Relaxed structures from a DFT study of Nb on Ti's site in Ti (P63/mmc)

They can include metastable forms and reference structures, such as a clean host or a free molecule. Learned potentials proposed many of the starting structures, and made any amorphous part.

A periodic cell (NbTi95), relaxed in PBEsol:
96
Lattice="11.6032 0 0 -5.8016 10.0487 0 0 0 13.7671" pbc="T T T"
Nb -0.002 1.675 1.147
Ti 2.903 1.676 1.145
Ti 5.803 1.67 1.144
Ti 8.698 1.674 1.141
Ti -1.448 4.192 1.139
Ti 1.451 4.195 1.143
Ti 4.349 4.186 1.144
Ti 7.261 4.186 1.145
Ti -2.898 6.706 1.144
Ti 0.005 6.695 1.143
Ti 2.901 6.702 1.143
Ti 5.802 6.7 1.142
Ti -4.34 9.212 1.143
Ti -1.455 9.21 1.142
Ti 1.455 9.215 1.147
Ti 4.346 9.212 1.142
Ti 4.358 0.837 3.433
Ti 7.258 0.844 3.437
Ti 5.805 3.35 3.431
Ti 2.905 3.353 3.436
Ti 8.712 3.351 3.439
Ti -1.447 5.86 3.435
Ti 1.459 5.866 3.438
Ti 4.357 5.863 3.435
Ti 7.256 5.863 3.433
Ti -2.896 8.376 3.44
Ti 0 8.375 3.433
Ti 2.906 8.37 3.437
Ti 5.808 8.373 3.434
Ti 1.454 0.836 3.463
Ti 10.154 0.838 3.462
Ti 0.005 3.356 3.462
Ti 0.003 1.679 5.74
Ti 2.909 1.678 5.734
Ti 5.804 1.678 5.733
Ti 8.701 1.679 5.738
Ti -1.45 4.193 5.738
Ti 1.458 4.191 5.737
Ti 4.356 4.19 5.733
Ti 7.253 4.19 5.73
Ti -2.897 6.698 5.731
Ti 0.002 6.703 5.728
Ti 2.904 6.701 5.735
Ti 5.806 6.702 5.732
Ti -4.351 9.208 5.737
Ti -1.446 9.215 5.734
Ti 1.453 9.213 5.729
Ti 4.355 9.207 5.731
Ti 1.459 0.838 8.025
Ti 4.354 0.84 8.024
Ti 7.252 0.835 8.025
Ti 10.156 0.835 8.025
Ti 0.003 3.353 8.028
Ti 2.907 3.351 8.023
Ti 5.808 3.35 8.025
Ti 8.703 3.353 8.025
Ti -1.446 5.867 8.027
Ti 1.452 5.863 8.025
Ti 4.357 5.862 8.025
Ti 7.257 5.862 8.025
Ti -2.897 8.372 8.026
Ti 0.008 8.375 8.024
Ti 2.902 8.379 8.025
Ti 5.803 8.373 8.026
Ti 0.003 1.675 10.313
Ti 2.909 1.676 10.318
Ti 5.804 1.676 10.322
Ti 8.7 1.675 10.314
Ti -1.45 4.191 10.318
Ti 1.458 4.189 10.317
Ti 4.358 4.188 10.321
Ti 7.252 4.187 10.319
Ti -2.898 6.697 10.321
Ti 0.003 6.703 10.322
Ti 2.905 6.698 10.319
Ti 5.807 6.699 10.321
Ti -4.35 9.206 10.316
Ti -1.445 9.212 10.32
Ti 1.451 9.21 10.324
Ti 4.354 9.206 10.317
Ti 1.457 0.838 12.59
Ti 4.356 0.84 12.614
Ti 7.255 0.839 12.612
Ti 10.154 0.839 12.589
Ti 0.008 3.351 12.592
Ti 2.909 3.353 12.608
Ti 5.808 3.352 12.619
Ti 8.706 3.35 12.61
Ti -1.446 5.866 12.616
Ti 1.457 5.864 12.611
Ti 4.355 5.864 12.615
Ti 7.258 5.862 12.617
Ti -2.897 8.374 12.61
Ti 0.004 8.377 12.617
Ti 2.904 8.374 12.612
Ti 5.806 8.375 12.613
